Relaxed surfaces of AlCdSbTe (Pca21)

Miller indices refer to the conventional cell with roughly a = 7.7 Å, b = 8.9 Å, c = 7.3 Å. A slab's termination, or an adsorbate's site, needn't be the most stable one. Unless it was free, the lattice is the bulk crystal's, which may come from another functional.

A (010) slab (8 Al, 8 Cd, 8 Sb and 8 Te atoms), relaxed in r2SCAN:
32
Lattice="7.3387 0 0 0 7.7502 0 0 0 30.0212" pbc="T T F"
Te 2.938 0.429 7.03
Te 6.607 3.446 7.03
Cd 0.284 0.938 7.788
Cd 3.953 2.937 7.788
Al 7.254 4.487 9.382
Al 3.585 7.138 9.382
Sb 2.606 4.643 9.51
Sb 6.275 6.983 9.51
Sb 2.606 0.75 11.476
Sb 6.275 3.125 11.476
Al 7.257 0.638 11.561
Al 3.588 3.237 11.561
Cd 0.006 4.495 13.646
Cd 3.676 7.13 13.646
Te 2.858 4.393 13.841
Te 6.528 7.232 13.841
Te 2.858 0.518 16.18
Te 6.528 3.357 16.18
Cd 0.006 0.62 16.375
Cd 3.676 3.255 16.375
Al 7.257 4.513 18.461
Sb 2.606 4.625 18.545
Sb 6.275 7.001 18.545
Al 3.588 7.112 18.461
Sb 2.606 0.768 20.512
Sb 6.275 3.108 20.512
Al 7.254 0.612 20.639
Al 3.585 3.263 20.639
Cd 0.284 4.813 22.234
Cd 3.953 6.812 22.234
Te 2.938 4.304 22.991
Te 6.607 7.321 22.991
